Relaxed structures from a DFT study of the 180° domain wall on (010) in polar orthorhombic (Pca21) Hf0.944Ti0.056O2

They can include metastable forms and reference structures, such as a clean host or a free molecule. Learned potentials proposed many of the starting structures, and made any amorphous part.

The alloy with the wall at one place (Hf68O144Ti4), relaxed in r2SCAN+rVV10:
216
Lattice="5.031 5.2224 0 -5.031 5.2224 0 -0.0077 -0.0324 45.1783" pbc="T T T"
O 1.274 3.769 0.018
O -1.249 4.076 -0.002
O 3.793 4.08 0.045
O -3.772 6.282 0.022
O 1.266 6.286 0.019
O -1.255 6.768 0.012
O 1.271 8.979 0.017
O -1.245 1.536 0.085
Hf 0.108 2.554 1.239
Hf -2.447 5.299 1.243
Hf 2.587 5.306 1.238
Hf 0.069 7.76 1.232
O 1.822 1.901 2.215
O 1.79 7.101 2.245
O -0.742 5.975 2.255
O 4.333 5.922 2.384
O -0.881 3.401 2.785
O 1.645 4.44 2.794
O -3.416 4.488 2.842
O -0.8 8.625 2.84
Ti -0.022 10.28 3.842
Hf -2.568 2.771 3.896
Hf 2.506 2.775 3.87
Hf -0.039 5.071 3.884
O -3.856 6.37 4.801
O -1.307 1.435 4.879
O 1.219 6.418 4.86
O -1.305 6.644 4.872
O 1.257 3.807 5.228
O -1.275 4.024 5.226
O 3.795 4.076 5.165
O 1.235 9.041 5.243
Hf -0.031 2.434 6.194
Hf -2.574 5.378 6.194
Hf 2.513 5.388 6.197
Hf -0.027 7.677 6.212
O 1.788 1.914 7.167
O -0.736 5.913 7.197
O 4.305 5.92 7.211
O 1.775 7.132 7.21
O -0.727 3.303 7.899
O -3.251 4.526 7.91
O 1.794 4.533 7.906
O -0.745 8.535 7.891
Hf -2.539 2.779 8.886
Hf 2.474 2.77 8.878
Hf -0.022 5.058 8.878
Hf -0.035 10.277 8.895
O -3.799 6.436 9.849
O -1.286 1.394 9.862
O 1.24 6.437 9.913
O -1.282 6.62 9.856
O -1.281 4.006 10.248
O 1.232 3.816 10.255
O 3.74 3.992 10.255
O 1.234 9.042 10.271
Hf -0.039 2.443 11.228
Hf -2.543 5.379 11.222
Hf 2.497 5.374 11.239
Hf -0.034 7.665 11.227
O 1.778 1.897 12.209
O -0.711 5.902 12.191
O 4.345 5.872 12.168
O 1.842 7.17 12.314
O -0.801 3.266 12.927
O -3.202 4.492 12.935
O 1.745 4.511 12.9
O -0.762 8.516 12.902
Ti -2.546 2.798 13.85
Hf 2.459 2.775 13.898
Hf -0.07 5.04 13.904
Hf -0.029 10.253 13.88
O -1.365 1.426 14.793
O 1.185 6.425 14.849
O -1.327 6.603 14.845
O -3.847 6.427 14.856
O -1.318 3.985 15.248
O 3.739 4.006 15.249
O 1.248 8.993 15.19
O 1.205 3.819 15.255
Hf -0.09 2.436 16.191
Hf -2.573 5.372 16.203
Hf 2.451 5.403 16.188
Hf -0.035 7.654 16.19
O 1.754 1.906 17.198
O -0.749 5.902 17.184
O 4.282 5.906 17.169
O 1.769 7.137 17.195
O -0.745 3.292 17.91
O -3.267 4.525 17.902
O 1.776 4.534 17.907
O -0.734 8.516 17.904
Hf -2.572 2.768 18.892
Hf 2.469 2.775 18.869
Hf -0.049 5.048 18.88
Hf -0.049 10.273 18.881
O -1.301 1.387 19.851
O -3.813 6.431 19.908
O 1.21 6.432 19.855
O -1.308 6.611 19.851
O 3.729 4.001 20.247
O 1.215 3.814 20.262
O -1.309 3.993 20.256
O 1.208 9.04 20.252
Hf -0.052 2.441 21.223
Hf -2.556 5.372 21.237
Hf 2.465 5.372 21.219
Hf -0.065 7.66 21.221
O -0.72 5.878 22.172
O 4.29 5.906 22.194
O 1.745 7.112 22.213
O 1.808 1.939 22.322
O -0.784 3.292 22.892
O -3.308 4.504 22.891
O 1.804 4.491 22.924
O -0.829 8.49 22.918
Ti 2.483 2.792 23.846
Hf -2.583 2.764 23.89
Hf -0.038 5.029 23.87
Hf -0.081 10.265 23.898
O -1.39 6.67 24.812
O -1.346 1.392 24.863
O -3.874 6.385 24.885
O 1.16 6.403 24.88
O 1.246 3.73 25.169
O -1.297 4.031 25.235
O 3.711 4.011 25.245
O 1.198 9.002 25.239
Hf -0.059 2.439 26.196
Hf -2.61 5.372 26.202
Hf 2.433 5.352 26.214
Hf -0.117 7.673 26.205
O 1.638 1.834 27.285
O -0.884 5.979 27.257
O 4.148 5.97 27.277
O 1.622 7.053 27.275
O -0.791 3.331 27.844
O 1.71 4.466 27.848
O -3.32 4.491 27.859
O -0.804 8.55 27.883
Hf -2.507 2.693 28.855
Hf 2.513 2.675 28.887
Hf -0.002 5.111 28.86
Hf -0.012 10.334 28.891
O -1.332 1.448 30.076
O 1.192 3.659 30.093
O -1.322 4.139 30.087
O -3.85 6.35 30.1
O 1.177 6.354 30.09
O -1.337 6.671 30.111
O 1.188 8.875 30.09
O 3.699 4.129 30.16
Hf -0.127 2.667 31.316
Hf -2.645 5.125 31.309
Hf 2.348 5.15 31.313
Hf -0.128 7.894 31.311
O -1.829 3.343 32.33
O 0.64 4.486 32.292
O 0.668 9.686 32.319
O 3.159 3.287 32.457
O 0.846 1.854 32.915
O -1.765 5.992 32.911
O 3.344 5.988 32.861
O 0.821 7.027 32.863
Hf -0.041 5.364 33.943
Ti -2.544 7.647 33.915
Hf 0.002 0.137 33.97
Hf 2.506 7.657 33.958
O 1.295 3.736 34.879
O -1.255 4.01 34.947
O 1.251 9.006 34.931
O 3.776 4.022 34.953
O -1.326 6.666 35.237
O -1.287 1.39 35.303
O -3.796 6.406 35.313
O 1.212 6.392 35.3
Hf 0.015 2.743 36.269
Hf -2.534 5.046 36.284
Hf 2.504 5.022 36.27
Hf -0.04 7.975 36.271
O -1.814 3.285 37.274
O -4.332 4.499 37.278
O 0.694 4.494 37.253
O -1.822 8.512 37.292
O 0.694 1.891 37.982
O -1.807 5.902 37.961
O 3.206 5.887 37.974
O 0.689 7.113 37.971
Hf 2.504 7.646 38.945
Hf -0.016 0.135 38.96
Hf -0.004 5.359 38.951
Hf -2.526 7.648 38.969
O 1.251 3.798 39.953
O -1.264 3.989 39.95
O 3.763 3.99 39.966
O 1.249 9.014 39.952
O -1.276 1.387 40.33
O -3.789 6.397 40.33
O 1.242 6.393 40.326
O -1.27 6.606 40.322
Hf 0.001 2.737 41.307
Hf -2.511 5.04 41.301
Hf 2.521 5.053 41.316
Hf 0.009 7.955 41.31
O -1.724 3.341 42.371
O -4.239 4.443 42.365
O 0.796 4.437 42.369
O -1.714 8.573 42.381
O -1.799 5.928 42.95
O 0.705 1.862 42.971
O 3.234 5.921 42.987
O 0.73 7.089 42.965
Hf -0.072 0.052 43.98
Hf -0.081 5.294 43.971
Hf -2.596 7.706 43.97
Hf 2.46 7.709 43.996
